Relaxed surfaces of Sc3SeS3 (I4132)

Miller indices refer to the conventional cell with roughly a = 10.6 Å. A slab's termination, or an adsorbate's site, needn't be the most stable one. Unless it was free, the lattice is the bulk crystal's, which may come from another functional.

A (100) slab (24 S, 24 Sc and 8 Se atoms), relaxed in r2SCAN+rVV10:
56
Lattice="10.5346 0 0 0 10.5346 0 0 0 23.0279" pbc="T T F"
S 4.12 6.578 7.279
S 6.414 9.224 7.279
Se 3.969 1.357 7.412
Se 6.566 3.911 7.412
S 9.074 6.473 7.519
S 1.46 9.329 7.519
S 9.21 1.408 7.556
S 1.325 3.859 7.556
Sc 1.239 1.265 7.698
Sc 9.295 4.002 7.698
Sc 6.673 1.122 7.764
Sc 3.862 4.145 7.764
Sc 6.588 6.742 7.773
Sc 3.947 9.06 7.773
Sc 9.235 6.708 10.017
Sc 1.3 9.094 10.017
Sc 9.134 1.204 10.208
Sc 4.057 1.311 10.243
S 6.591 1.35 10.22
S 3.944 3.918 10.22
Sc 6.478 3.957 10.243
Sc 1.401 4.063 10.208
S 6.631 6.543 10.222
S 1.284 6.58 10.207
S 9.25 9.222 10.207
S 3.904 9.259 10.222
Se 1.323 1.321 10.281
Se 9.212 3.947 10.281
Se 9.212 6.588 12.747
Se 1.323 9.214 12.747
S 3.904 1.276 12.806
S 9.25 1.312 12.821
S 1.284 3.955 12.821
S 6.631 3.992 12.806
Sc 1.401 6.471 12.82
S 3.944 6.617 12.808
Sc 6.478 6.578 12.785
Sc 4.057 9.224 12.785
S 6.591 9.185 12.808
Sc 9.134 9.331 12.82
Sc 1.3 1.441 13.011
Sc 9.235 3.826 13.011
Sc 3.947 1.475 15.255
Sc 6.588 3.793 15.255
Sc 3.862 6.389 15.264
Sc 9.295 6.532 15.329
Sc 1.239 9.27 15.329
Sc 6.673 9.413 15.264
S 1.46 1.205 15.509
S 9.074 4.062 15.509
S 1.325 6.675 15.472
S 9.21 9.126 15.472
Se 6.566 6.624 15.615
Se 3.969 9.178 15.615
S 6.414 1.311 15.749
S 4.12 3.956 15.749

A (510) slab (60 S, 60 Sc and 20 Se atoms), relaxed in r2SCAN+rVV10:
140
Lattice="10.5346 0 0 -5.2673 26.8581 0 0 0 25.3239" pbc="T T F"
S 3.631 0.354 6.981
S 9.456 0.119 7.485
Sc 1.399 0.214 7.814
Se 1.274 2.815 7.949
S 6.414 16.199 7.908
S 6.573 2.689 8.028
S 1.487 16.175 7.968
Sc 4.025 2.428 8.105
Sc 9.103 2.523 8.161
Sc 3.95 16.331 8.161
S -1.302 18.864 8.28
Se 3.909 5.195 8.377
Se 3.946 18.844 8.39
S 9.191 5.093 8.537
Sc 6.639 5.208 8.68
S 1.485 7.825 8.685
Sc 1.122 18.525 8.703
Sc 6.78 18.6 8.713
Sc 1.188 5.388 8.816
S -3.921 21.108 8.811
S 6.439 7.658 8.989
Se 1.369 21.226 8.955
S 3.792 10.344 9.241
Sc 3.951 7.839 9.268
Sc -1.445 21.181 9.311
Sc 4.182 21.289 9.367
S -1.187 10.384 9.508
S -1.221 23.658 9.574
S 3.874 23.748 9.645
Sc 1.306 10.115 9.701
Sc 1.258 23.817 9.752
Se 1.366 12.865 9.886
Sc 3.965 26.266 9.917
Sc -1.384 12.779 10.137
S 6.588 12.899 10.062
S 1.37 26.31 10.09
Sc 4.068 12.572 10.241
S -3.974 26.426 10.161
Sc 6.707 15.485 10.327
S -1.302 15.348 10.468
Sc 1.218 15.539 10.486
Sc 6.472 1.942 10.585
S 3.939 2.126 10.586
Se 3.961 15.393 10.566
Sc 1.411 2.112 10.71
Se 9.203 2.058 10.701
S 6.563 17.989 11.08
S 1.368 18.053 11.108
Sc 3.974 18.164 11.143
Se 6.555 4.624 11.195
S 1.287 4.661 11.174
Sc 3.827 4.66 11.165
Sc 9.276 4.753 11.165
Sc 6.578 7.383 11.482
S -1.375 7.219 11.625
S 3.977 7.198 11.643
Sc 1.332 20.542 11.708
S -1.256 20.714 11.709
S 3.935 20.656 11.742
Sc -1.346 9.712 11.915
S 1.261 9.803 12.137
Sc -1.443 23.283 12.053
S 6.606 9.806 12.164
Sc 4.062 23.146 12.231
Se 1.325 23.231 12.287
S -3.955 23.307 12.308
Sc 6.518 12.275 12.63
S -1.3 25.841 12.627
Se 3.967 25.856 12.624
Sc 1.429 12.347 12.651
Se -1.301 12.366 12.7
S 3.967 12.38 12.697
Sc -3.838 25.875 12.673
Sc 1.25 25.946 12.694
S 1.313 14.914 13.016
Se 6.593 14.991 13.037
Sc -1.205 15.075 13.093
S 1.261 1.56 13.186
S 6.606 1.557 13.16
Sc 3.824 14.938 13.271
Sc 9.189 1.651 13.409
S 4.011 17.507 13.615
S -1.332 17.565 13.582
Sc 6.6 17.679 13.616
S 9.16 4.144 13.699
S 3.977 4.166 13.681
Sc 6.578 3.981 13.842
S 1.287 6.702 14.15
Se 6.555 6.739 14.129
Sc -1.259 6.61 14.159
Sc 3.827 6.703 14.159
Sc -1.293 20.057 14.18
S -3.899 20.168 14.216
S 1.295 20.232 14.244
Se -1.332 9.305 14.623
Sc 1.411 9.251 14.614
S 3.939 9.237 14.738
Sc 6.472 9.421 14.739
Sc -4.05 22.682 14.838
Se -1.306 22.828 14.758
S 3.965 22.873 14.856
Sc 1.44 22.736 14.997
Sc -1.199 25.649 15.083
S 1.293 11.795 15.163
S 6.637 11.911 15.234
Sc 3.884 25.442 15.187
S 1.32 25.322 15.262
Sc -1.302 11.956 15.407
Se -3.901 25.356 15.438
Sc 1.306 1.248 15.623
Sc 6.525 14.404 15.571
S -1.394 14.474 15.679
S 4.046 14.563 15.749
S 9.347 0.979 15.816
Sc -1.085 16.932 15.957
Sc 3.822 17.04 16.013
S 3.792 1.019 16.083
Sc 3.951 3.524 16.056
S 6.439 3.705 16.335
Se 6.637 16.995 16.369
Sc 1.188 5.975 16.508
S 1.346 17.113 16.513
S 1.485 3.538 16.639
Sc 6.639 6.155 16.644
Sc 1.513 19.621 16.611
Sc 6.389 19.696 16.621
S 9.191 6.27 16.787
Se 3.909 6.168 16.947
Se -1.321 19.377 16.934
S 3.965 19.357 17.044
Sc -1.432 8.84 17.163
Sc 4.025 8.935 17.219
Sc -1.318 21.891 17.163
S 6.573 8.674 17.296
Se 1.274 8.548 17.374
S -3.781 22.046 17.355
S 1.147 22.022 17.416
Sc 1.399 11.149 17.509
S -1.078 11.244 17.839
S 3.631 11.009 18.343

A (310) slab (48 S, 48 Sc and 16 Se atoms), relaxed in r2SCAN+rVV10:
112
Lattice="10.5346 0 0 -5.2673 16.6567 0 0 0 29.9818" pbc="T T F"
S -1.67 16.367 6.97
S 4.15 16.076 7.429
Sc -3.911 16.16 7.745
S 6.567 1.886 8.346
Se 1.276 2.038 8.273
Sc 4.019 1.597 8.384
Sc 9.107 1.731 8.451
Se 3.921 4.284 9.081
S 9.199 4.21 9.216
Sc 6.654 4.267 9.359
Sc 1.195 4.415 9.532
S 1.507 6.837 9.706
Sc 3.893 15.253 9.784
S -4.032 15.089 9.947
S 6.464 6.634 10.036
S 1.417 15.052 9.972
Sc 3.971 6.771 10.301
S 3.81 9.256 10.528
Sc 6.476 0.745 10.746
S 3.936 0.934 10.791
S -1.171 9.217 10.834
Sc 1.4 0.906 10.902
Se 9.213 0.932 10.911
Sc 1.329 8.963 10.997
Se 1.359 11.647 11.494
Sc -1.381 11.526 11.71
S 6.599 11.671 11.661
Sc 3.837 3.344 11.783
Se 6.563 3.32 11.77
S 1.299 3.357 11.765
Sc 9.284 3.452 11.765
Sc 4.071 11.357 11.774
Se 3.972 14.093 12.33
Sc -3.823 14.2 12.33
S -1.305 14.022 12.405
Sc 1.222 14.26 12.368
Sc 6.606 5.992 12.456
S -1.347 5.814 12.607
S 3.998 5.804 12.571
Sc -1.314 8.261 13.14
S -3.997 16.609 13.249
S 1.356 16.653 13.233
Sc 9.215 0.028 13.436
S 1.288 8.348 13.379
S 6.639 8.318 13.376
Sc 6.518 10.723 14.104
S 3.995 2.546 14.198
S 9.165 2.478 14.191
Se -1.292 10.816 14.206
Sc 1.445 10.815 14.172
S 3.979 10.848 14.187
Sc 6.578 2.309 14.302
S 1.334 13.311 14.802
Se -3.934 13.343 14.938
Sc -1.185 4.836 15.006
Sc 3.849 4.991 14.988
Se 6.6 4.979 15.043
Sc 3.849 13.332 14.994
Sc -1.185 13.487 14.976
S 1.334 5.012 15.18
Sc -3.957 16.014 15.68
Se -1.292 7.506 15.775
Sc 1.445 7.507 15.81
S 3.979 7.474 15.795
S -1.37 15.845 15.791
S 3.995 15.776 15.784
Sc 6.518 7.599 15.878
Sc 3.948 1.637 16.546
S 1.288 9.974 16.603
S 6.639 10.004 16.606
S 1.356 1.669 16.749
S 6.538 1.713 16.732
Sc -1.314 10.062 16.842
S -1.347 12.508 17.375
S 3.998 12.518 17.411
Sc 6.606 12.331 17.526
Sc 1.222 4.062 17.614
S -1.305 4.301 17.577
Sc 6.711 4.123 17.652
Se 3.972 4.229 17.652
Sc 4.071 6.965 18.208
Sc -1.251 14.87 18.217
Se -3.972 15.002 18.211
S 1.299 14.966 18.217
Sc 3.837 14.979 18.199
S 6.599 6.652 18.321
Sc -1.381 6.797 18.272
Se 1.359 6.675 18.488
Sc 1.329 9.359 18.985
Se 3.945 0.733 19.071
Sc 6.667 0.76 19.08
S -1.171 9.105 19.148
S 9.203 0.732 19.191
Sc 1.208 0.921 19.236
S 3.81 9.066 19.454
Sc 3.971 11.551 19.681
S 6.464 11.689 19.945
S 6.502 3.233 20.034
S 1.417 3.27 20.01
Sc 3.893 3.07 20.198
S 1.507 11.485 20.276
Sc 1.195 13.908 20.449
Sc -3.881 14.056 20.622
S -1.336 14.112 20.766
Se 3.921 14.038 20.901
Sc -1.428 16.591 21.531
Sc 9.286 0.069 21.598
S -3.968 16.436 21.636
Se 1.276 16.285 21.709
Sc 6.624 2.162 22.237
S 4.15 2.246 22.553
S 8.865 1.955 23.012

A (510) slab (60 S, 60 Sc and 20 Se atoms), relaxed in r2SCAN+rVV10:
140
Lattice="10.5346 0 0 -5.2673 26.8581 0 0 0 25.408" pbc="T T F"
S 9.621 2.781 7.248
S 3.759 3.307 7.434
Sc 1.292 3.52 7.653
Se 6.548 19.187 7.858
S 6.501 5.921 7.996
S 1.299 19.213 7.982
Sc 4.031 5.69 8.122
S 1.402 5.914 8.064
Sc 3.865 19.412 8.227
Sc -1.276 19.281 8.286
Se 3.927 8.397 8.44
S -1.303 8.58 8.351
Se -1.351 21.826 8.401
S 3.916 21.812 8.607
Sc 1.346 21.737 8.72
Sc 1.13 8.297 8.807
Sc 6.758 8.297 8.778
S 6.585 10.812 8.829
Sc -4.053 21.775 8.804
S -3.814 24.267 8.8
Se 1.366 10.945 8.97
S 1.17 24.214 9.056
S -1.544 26.848 9.237
Sc -1.479 10.887 9.336
Sc -1.333 24.362 9.326
Sc 4.157 10.925 9.362
Sc 9.128 2.435 9.565
S -1.206 13.365 9.625
S 4.089 26.804 9.607
S 3.879 13.427 9.675
Sc 4.073 2.339 9.81
Sc 1.275 13.479 9.837
Sc -3.989 26.509 9.785
Se 1.334 2.547 10.083
S 6.588 2.611 10.071
S 1.413 15.979 10.17
S 6.472 16.079 10.17
Sc 4.002 15.855 10.299
Sc 6.751 5.2 10.385
S 9.249 4.986 10.545
Se 3.961 5.147 10.637
Sc 1.211 18.507 10.561
S -1.327 18.624 10.63
Sc 6.659 18.578 10.601
Sc 1.207 5.324 10.654
Se 3.927 18.572 10.666
S 6.558 7.685 11.144
S 1.363 7.776 11.215
Sc 3.969 7.871 11.225
S -3.976 21.133 11.181
Sc -1.447 21.194 11.214
Se 1.286 21.164 11.235
Sc 4.023 21.273 11.212
Sc 1.305 23.919 11.513
Sc 1.337 10.262 11.725
S -1.26 10.408 11.736
S -1.288 23.734 11.701
S 3.884 23.745 11.687
S 3.939 10.346 11.754
Sc 3.936 26.23 12.029
Sc -1.429 12.982 12.096
Sc 4.062 12.834 12.263
S 6.588 12.979 12.277
S -3.999 26.342 12.251
S 1.347 26.326 12.25
Se 1.327 12.922 12.357
S 3.955 2.114 12.471
Se 9.217 2.072 12.521
Sc 6.464 1.933 12.613
Sc 6.719 15.556 12.581
Sc 1.451 2.005 12.827
Sc 1.197 15.628 12.795
S -1.312 15.447 12.937
Se 3.95 15.489 12.887
S 1.321 4.582 13.131
Se 6.595 4.639 13.051
Sc 9.329 4.727 13.145
S 1.347 18.093 13.158
S 6.536 18.077 13.157
Sc 3.839 4.579 13.312
Sc 3.936 18.189 13.379
S -1.328 7.215 13.654
S 4.007 7.154 13.672
Sc 6.604 7.3 13.683
S -1.288 20.685 13.707
S 3.884 20.674 13.721
Sc 1.305 20.501 13.895
Sc -1.299 9.69 14.183
S 6.63 9.785 14.193
Sc 4.023 23.147 14.196
Sc -1.447 23.226 14.194
S -3.976 23.286 14.227
Se 1.286 23.255 14.173
S 1.291 9.876 14.264
Se 3.927 25.847 14.742
Sc 6.475 12.237 14.754
Se -1.306 12.414 14.771
Sc -3.875 25.842 14.807
S -1.327 25.795 14.778
Sc 1.211 25.912 14.847
S 3.982 12.575 14.863
Sc 1.484 12.361 15.023
Sc 9.269 1.706 15.109
S 1.205 1.482 15.239
S 6.68 1.582 15.238
S 1.321 14.95 15.337
Se 6.602 15.015 15.325
Sc 6.543 4.082 15.571
Sc -1.194 15.222 15.598
Sc 6.546 17.91 15.623
S 9.146 4.134 15.733
S 4.061 4.196 15.783
Sc 3.86 15.126 15.843
S 4.089 17.615 15.801
Sc -1.11 6.636 16.046
Sc 3.789 6.674 16.072
Sc -1.333 20.058 16.082
S -1.544 17.571 16.171
Se 6.633 6.616 16.438
S 1.17 20.205 16.352
S 1.318 6.749 16.579
Sc 1.491 9.264 16.63
Sc 6.398 9.264 16.601
S -3.814 20.152 16.608
Sc -4.053 22.644 16.604
Sc 1.346 22.682 16.689
S 3.916 22.608 16.801
Se -1.34 9.164 16.968
Se -1.351 22.593 17.007
S 3.964 8.981 17.057
Sc -1.276 25.138 17.122
Sc 3.865 25.007 17.181
S 6.669 11.647 17.344
Sc -1.236 11.871 17.286
S 1.233 11.64 17.412
S 1.299 25.206 17.426
Se -3.986 25.233 17.55
Sc 6.559 14.041 17.755
S -1.509 14.254 17.974
S 4.354 14.78 18.16

A (110) slab (24 S, 24 Sc and 8 Se atoms), relaxed in r2SCAN+rVV10:
56
Lattice="9.1233 0 0 -3.0411 8.6015 0 0 0 29.8659" pbc="T T F"
S 4.8 1.055 7.197
S -0.687 5.563 7.484
Sc 0.82 7.542 7.766
Se 2.183 0.064 9.334
Sc 4.132 2.033 9.277
Sc 0.548 4.357 9.296
S -0.694 2.212 9.409
S 5.324 4.296 9.383
Sc -2.226 6.298 9.367
S 2.235 6.368 9.368
Sc 6.87 3.095 11.122
Se 2.32 3.208 11.106
Sc 3.827 5.504 11.133
S 5.409 7.46 11.146
Sc 0.586 1.062 11.264
S 5.33 1.077 11.251
Se -0.754 5.391 11.307
Sc 0.856 7.59 11.282
S 2.262 0.028 12.985
S 2.3 6.394 13.008
S -0.748 2.21 13.056
Se 5.334 4.303 13.077
Sc 3.792 2.025 13.151
Sc 0.794 4.294 13.203
Sc -2.282 6.605 13.181
S 2.35 3.256 14.906
S -0.793 5.357 14.903
Sc 3.662 5.493 14.903
S 5.327 1.151 14.96
Sc 6.999 3.134 14.963
S 5.314 7.489 14.963
Sc 6.825 0.03 16.663
Sc 3.687 2.1 16.714
Sc -2.135 6.502 16.685
Se 5.32 4.313 16.789
S 2.333 6.482 16.81
S 8.302 2.149 16.858
S -0.727 8.593 16.881
Sc 0.788 1.186 18.584
S 2.28 3.234 18.615
Sc 0.806 7.358 18.602
Se 5.334 7.537 18.559
Sc 6.954 3.292 18.733
S -0.852 5.436 18.72
Sc 3.669 5.358 18.744
Se 5.293 1.106 18.76
S 8.3 2.079 20.497
S 5.317 4.301 20.483
S 2.316 6.534 20.457
Sc 6.68 6.452 20.499
Se -0.668 8.53 20.531
Sc 3.581 2.423 20.589
Sc 3.925 8.42 20.569
Sc 0.755 1.137 22.1
S 5.474 7.658 22.382
S 2.436 2.726 22.669

A (411) slab (60 S, 60 Sc and 20 Se atoms), relaxed in r2SCAN+rVV10 with the first 48 atoms held:
140
Lattice="14.8982 0 0 -7.4491 15.8019 0 0 0 27.3829" pbc="T T F"
Sc 1.782 15.476 11.749
S -1.896 7.446 11.773
S 1.862 7.398 11.807
Se 9.311 7.462 11.829
S 5.621 7.414 11.863
Sc 5.587 15.514 11.883
Sc -5.507 15.401 11.963
S 0.034 1.301 12.394
S 3.691 1.365 12.416
Sc -3.564 9.218 12.45
Sc 7.289 9.218 12.45
S 7.483 1.333 12.506
S 11.14 1.269 12.484
Sc 9.392 3.035 12.937
Sc 5.587 2.921 13.017
S 5.621 11.021 13.037
S -1.896 10.99 13.127
S 1.862 11.037 13.093
Se 9.311 10.974 13.071
Sc 1.782 2.959 13.151
Sc -0.08 12.692 13.558
Sc -3.644 12.843 13.611
S 0.068 4.828 13.691
Se 3.725 4.828 13.691
Se 7.449 4.828 13.691
S 11.106 4.828 13.691
Sc 3.805 12.616 13.772
Sc 7.369 12.767 13.825
Sc 1.782 6.698 14.232
S -5.587 14.421 14.29
S -1.828 14.437 14.346
Se 1.862 14.485 14.312
S 5.553 14.469 14.256
Sc 9.392 6.622 14.446
Sc 5.587 6.735 14.366
Sc 7.289 0.439 14.933
Sc 11.334 0.439 14.933
S 7.483 8.324 14.877
S -3.758 8.388 14.899
S 3.691 8.292 14.967
S 0.034 8.356 14.989
Sc 1.942 10.058 15.42
S 5.621 2.243 15.52
Sc -1.862 9.944 15.5
Se 9.311 2.195 15.554
S 13.002 2.211 15.61
S 1.862 2.259 15.576
Sc 9.231 9.982 15.634
S 11.06 3.588 7.056
S 0.058 3.25 7.528
Sc 3.814 11.362 7.792
Se 1.843 12.86 7.946
S -1.78 13.089 7.873
Sc -1.954 4.603 8.136
S -5.57 12.909 8.146
S 5.606 12.889 8.074
Sc 9.516 4.874 8.342
Sc 1.647 4.983 8.282
S 7.654 6.511 8.63
S 3.504 6.583 8.63
Se -0.142 6.745 8.576
Se 11.269 6.769 8.629
Sc -3.554 14.332 8.826
Sc 7.467 14.427 8.824
Sc -0.169 14.538 8.916
Sc 3.72 14.618 8.879
S 5.499 0.507 9.061
Se 1.915 0.502 9.238
S 9.27 0.321 9.321
S 13.097 0.402 9.328
Sc 9.193 8.346 9.427
Sc 1.895 8.31 9.582
Sc -1.801 8.569 9.592
S 0.135 10.08 9.648
Sc -0.118 2.181 9.922
S 3.694 10.123 9.867
S -3.791 10.039 9.951
S 7.481 10.103 9.968
Sc 3.947 2.054 10.085
Sc -5.522 11.835 10.39
Sc 5.627 11.773 10.524
Se 1.902 3.908 10.608
S -1.831 3.985 10.555
S 5.541 3.955 10.603
S 9.334 4.008 10.61
Sc 1.743 11.731 10.607
Sc 7.366 5.68 11.03
Sc 3.822 5.83 11.067
S -3.797 13.597 11.215
S 0.061 13.589 11.214
Sc 11.259 5.615 11.303
Sc -0.052 5.718 11.323
Se 3.717 13.587 11.253
Se 7.464 13.606 11.277
Sc -0.041 3.924 16.074
Sc 11.251 4.045 16.084
Se -3.704 11.871 16.128
Se -0.019 11.883 16.133
S 7.506 11.85 16.182
S 3.663 11.863 16.17
Sc 3.828 3.845 16.301
Sc 7.363 3.982 16.353
S -1.828 5.658 16.837
S 5.553 5.719 16.78
S 9.334 5.659 16.768
Se 1.901 5.753 16.775
Sc -5.6 13.691 16.791
Sc 1.922 13.644 16.966
Sc -1.937 13.834 16.966
Sc 3.928 7.586 17.288
S 0.034 15.375 17.413
Sc -0.138 7.466 17.465
S 3.664 15.414 17.463
S 7.528 15.382 17.524
S -3.819 15.311 17.564
Sc 13.033 1.167 17.807
Sc 2.001 1.325 17.801
Sc 9.194 1.328 17.966
Se 1.877 9.158 18.146
S -1.807 9.254 18.053
S 9.298 9.311 18.052
S 5.458 9.152 18.407
Sc 7.351 10.813 18.421
Sc -3.692 10.893 18.535
Sc 3.755 11.043 18.479
Sc -0.049 11.099 18.591
S 3.539 3.104 18.718
S 7.658 3.164 18.749
Se -0.107 2.859 18.848
Se 11.251 2.912 18.78
Sc 9.51 4.817 19.042
Sc 1.647 4.657 19.098
S -1.92 12.559 19.214
S 1.892 12.55 19.234
Sc -1.94 5.038 19.257
Se -5.631 12.584 19.409
Sc 7.214 14.009 19.52
S 5.588 12.326 19.615
S 0.067 6.401 19.852
S 11.081 6.084 20.321
